Relaxed structures: Fm-3m TaN(100) on P21/m TaSe3(10-1)

9 cells of TaN(100) on 2 of TaSe3(10-1), with [01-3] along [010]; the film is strained by +2.9% and −3.8% in the plane and +0.5% along its normal. The learned potential PET-MAD placed the film on the substrate, for up to three pairs of terminations. DFT then relaxed up to 6 Å on each side of the interface, with the rest of the substrate held and the rest of the film rigid, and the same atoms of each slab alone.

The interface (54 N, 48 Se and 70 Ta atoms), relaxed in r2SCAN+rVV10:
172
Lattice="-7.032 0 0 -3.516 -12.207 0 0 0 43.2" pbc="T T F"
Se -4.396 -0.427 7.247
Se -0.88 -0.427 7.247
Se -4.395 -2.938 7.69
Se -0.879 -2.938 7.69
Se -7.912 -5.511 8.414
Se -4.396 -5.511 8.414
Ta -6.153 -1.379 8.939
Ta -2.637 -1.379 8.939
Se -9.671 -10.881 9.352
Se -6.155 -10.881 9.352
Se -7.912 -8.195 9.424
Se -4.396 -8.195 9.424
Ta -6.152 -6.365 10.171
Ta -2.636 -6.365 10.171
Se -6.155 -3.566 10.575
Se -2.639 -3.566 10.575
Se -4.397 -0.892 10.865
Se -0.881 -0.892 10.865
Ta -7.911 -10.312 11.263
Ta -4.395 -10.312 11.263
Se -6.153 -8.488 12.028
Se -2.638 -8.488 12.028
Se -7.914 -5.789 12.069
Se -4.398 -5.789 12.069
Ta -7.911 -3.083 12.508
Ta -4.395 -3.083 12.508
Se -9.669 -11.169 13.03
Se -6.153 -11.169 13.03
Se -6.153 -1.523 13.738
Se -2.637 -1.523 13.738
Se -6.153 -4.063 14.17
Se -2.637 -4.063 14.17
Se -7.911 -7.036 15.433
Se -4.395 -7.036 15.433
Se -7.911 -9.575 15.865
Se -4.395 -9.575 15.865
Se -7.911 -12.136 16.573
Se -4.395 -12.136 16.573
Ta -6.153 -8.016 17.095
Ta -2.637 -8.016 17.095
Se -6.156 -5.313 17.574
Se -2.638 -5.319 17.567
Se -4.395 -2.663 17.588
Se -0.861 -2.665 17.596
Ta -6.144 -0.803 18.306
Ta -2.628 -0.835 18.32
Se -6.146 -10.233 18.674
Se -9.678 -10.193 18.808
Se -7.886 -7.538 19.037
Se -4.44 -7.543 19.043
Ta -7.909 -4.782 19.459
Ta -4.393 -4.779 19.451
Se -4.378 -0.285 20.183
Se -0.867 -0.272 20.196
Se -6.142 -2.998 20.3
Se -2.628 -2.977 20.271
Ta -7.753 -9.754 20.634
Ta -4.548 -9.756 20.665
Se -2.665 -5.671 21.273
Se -6.154 -5.516 21.378
Se -2.68 -8.174 21.733
Se -6.272 -8.038 22.048
Se -6.148 -11.024 22.214
Se -9.596 -10.797 22.21
N -7.784 -5.486 24.329
N -6.242 -2.839 24.337
N -4.769 -0.191 24.414
N -4.898 -6.78 24.526
N -3.528 -4.168 24.484
N -1.943 -1.462 24.493
Ta -6.256 -11.705 24.747
N -9.278 -8.224 24.732
Ta -7.071 -7.513 24.724
Ta -2.762 -6.118 24.742
Ta -5.766 -4.88 24.668
N -4.114 -11.024 24.752
Ta -8.962 -10.367 24.766
N -6.71 -9.607 24.821
Ta -4.477 -8.848 24.847
Ta -1.295 -3.443 24.776
Ta -4.159 -2.192 24.781
Ta -6.778 -0.812 24.754
Ta -5.173 -6.977 26.727
Ta -7.818 -5.566 26.681
Ta -3.45 -4.164 26.727
Ta -6.348 -2.835 26.677
Ta -2.159 -1.507 26.747
Ta -4.743 -0.086 26.737
Ta -3.791 -10.904 26.822
Ta -2.574 -8.303 26.815
N -5.621 -4.862 26.839
Ta -6.785 -9.637 26.87
N -2.99 -6.24 26.909
N -6.948 -0.792 26.902
N -6.046 -11.621 26.975
N -7.366 -7.618 26.988
N -1.373 -3.506 26.968
N -4.256 -2.173 26.953
N -8.778 -10.242 27.088
N -4.683 -9.027 27.057
N -7.808 -5.511 28.934
N -6.247 -2.821 28.926
N -3.907 -10.958 29.041
N -9.367 -8.226 29.027
N -5.073 -6.866 28.972
N -3.509 -4.165 28.962
N -1.957 -1.468 28.97
N -4.689 -0.104 28.97
N -6.628 -9.584 29.076
Ta -6.04 -11.638 29.262
Ta -8.755 -10.256 29.287
Ta -4.469 -8.896 29.281
Ta -7.207 -7.531 29.257
Ta -2.888 -6.18 29.26
Ta -5.635 -4.834 29.26
Ta -1.32 -3.482 29.274
Ta -4.09 -2.135 29.262
Ta -6.807 -0.785 29.266
Ta -4.26 -11.11 31.237
Ta -6.995 -9.753 31.237
Ta -2.697 -8.397 31.237
Ta -5.432 -7.04 31.237
Ta -8.166 -5.684 31.237
Ta -3.869 -4.328 31.237
Ta -6.604 -2.971 31.237
Ta -2.306 -1.615 31.237
Ta -5.041 -0.259 31.237
N -6.427 -11.792 31.442
N -9.162 -10.436 31.442
N -4.865 -9.08 31.442
N -7.599 -7.723 31.442
N -3.302 -6.367 31.442
N -6.037 -5.011 31.442
N -1.739 -3.654 31.442
N -4.474 -2.298 31.442
N -7.209 -0.942 31.442
N -4.166 -11.068 33.448
N -6.901 -9.711 33.448
N -2.603 -8.355 33.448
N -5.338 -6.999 33.448
N -8.072 -5.643 33.448
N -3.775 -4.286 33.448
N -6.51 -2.93 33.448
N -2.213 -1.573 33.448
N -4.947 -0.217 33.448
Ta -6.316 -11.751 33.703
Ta -9.051 -10.394 33.703
Ta -4.754 -9.038 33.703
Ta -7.489 -7.682 33.703
Ta -3.191 -6.325 33.703
Ta -5.926 -4.969 33.703
Ta -1.629 -3.613 33.703
Ta -4.363 -2.256 33.703
Ta -7.098 -0.9 33.703
Ta -4.31 -11.149 35.623
Ta -7.045 -9.793 35.623
Ta -2.748 -8.437 35.623
Ta -5.482 -7.08 35.623
Ta -8.217 -5.724 35.623
Ta -3.92 -4.367 35.623
Ta -6.654 -3.011 35.623
Ta -2.357 -1.655 35.623
Ta -5.092 -0.298 35.623
N -6.457 -11.826 35.989
N -9.192 -10.47 35.989
N -4.894 -9.113 35.989
N -7.629 -7.757 35.989
N -3.332 -6.401 35.989
N -6.066 -5.044 35.989
N -1.769 -3.688 35.989
N -4.504 -2.332 35.989
N -7.238 -0.975 35.989

The strained slab of Fm-3m TaN(100) alone (54 N and 54 Ta atoms), relaxed in r2SCAN+rVV10:
108
Lattice="-7.032 0 0 -3.516 -12.207 0 0 0 25.6" pbc="T T F"
N -6.394 -9.785 7.011
N -9.142 -8.428 7.042
N -3.266 -4.362 6.997
N -1.722 -1.642 7.033
N -3.639 -11.14 7.053
N -4.845 -7.07 7.063
N -7.559 -5.717 7.11
N -6.032 -3.01 7.053
N -4.448 -0.292 7.127
Ta -5.769 -11.798 7.439
Ta -8.502 -10.442 7.44
Ta -4.235 -9.108 7.435
Ta -6.968 -7.749 7.447
Ta -2.706 -6.401 7.444
Ta -5.356 -5.007 7.435
Ta -1.142 -3.688 7.433
Ta -3.82 -2.32 7.444
Ta -6.634 -0.986 7.452
Ta -3.819 -11.202 9.376
Ta -6.468 -9.818 9.364
Ta -9.222 -8.458 9.365
Ta -5.014 -7.137 9.365
Ta -7.783 -5.794 9.383
Ta -3.379 -4.402 9.367
Ta -6.056 -3.027 9.368
Ta -1.837 -1.691 9.361
Ta -4.67 -0.37 9.384
N -6.004 -11.891 9.581
N -8.662 -10.51 9.57
N -4.328 -9.144 9.59
N -7.123 -7.806 9.615
N -2.89 -6.467 9.603
N -5.585 -5.099 9.565
N -1.198 -3.718 9.573
N -3.949 -2.36 9.61
N -6.777 -1.042 9.621
N -3.701 -11.155 11.587
N -6.423 -9.795 11.583
N -9.156 -8.438 11.584
N -4.874 -7.087 11.582
N -7.614 -5.733 11.592
N -3.306 -4.369 11.58
N -6.025 -3.013 11.59
N -1.738 -1.66 11.58
N -4.487 -0.304 11.593
Ta -5.833 -11.83 11.858
Ta -8.55 -10.464 11.862
Ta -4.245 -9.108 11.867
Ta -6.986 -7.756 11.873
Ta -2.716 -6.405 11.861
Ta -5.432 -5.045 11.859
Ta -1.124 -3.685 11.861
Ta -3.853 -2.324 11.873
Ta -6.612 -0.98 11.868
Ta -4.052 -11.311 13.833
Ta -6.787 -9.955 13.833
Ta -2.49 -8.598 13.833
Ta -5.224 -7.242 13.833
Ta -7.959 -5.886 13.833
Ta -3.661 -4.529 13.833
Ta -6.396 -3.173 13.833
Ta -2.099 -1.817 13.833
Ta -4.833 -0.46 13.833
N -6.22 -11.994 14.038
N -8.954 -10.637 14.038
N -4.657 -9.281 14.038
N -7.392 -7.925 14.038
N -3.094 -6.568 14.038
N -5.829 -5.212 14.038
N -1.532 -3.856 14.038
N -4.266 -2.499 14.038
N -7.001 -1.143 14.038
N -3.958 -11.269 16.043
N -6.693 -9.913 16.043
N -9.428 -8.557 16.043
N -5.13 -7.2 16.043
N -7.865 -5.844 16.043
N -3.567 -4.488 16.043
N -6.302 -3.131 16.043
N -2.005 -1.775 16.043
N -4.74 -0.419 16.043
Ta -6.109 -11.952 16.298
Ta -8.844 -10.596 16.298
Ta -4.546 -9.239 16.298
Ta -7.281 -7.883 16.298
Ta -2.983 -6.527 16.298
Ta -5.718 -5.17 16.298
Ta -1.421 -3.814 16.298
Ta -4.155 -2.458 16.298
Ta -6.89 -1.101 16.298
Ta -4.103 -11.351 18.218
Ta -6.837 -9.994 18.218
Ta -2.54 -8.638 18.218
Ta -5.274 -7.282 18.218
Ta -8.009 -5.925 18.218
Ta -3.712 -4.569 18.218
Ta -6.446 -3.213 18.218
Ta -2.149 -1.856 18.218
Ta -4.884 -0.5 18.218
N -6.249 -12.027 18.585
N -8.984 -10.671 18.585
N -4.687 -9.315 18.585
N -7.421 -7.958 18.585
N -3.124 -6.602 18.585
N -5.859 -5.246 18.585
N -1.561 -3.889 18.585
N -4.296 -2.533 18.585
N -7.031 -1.177 18.585
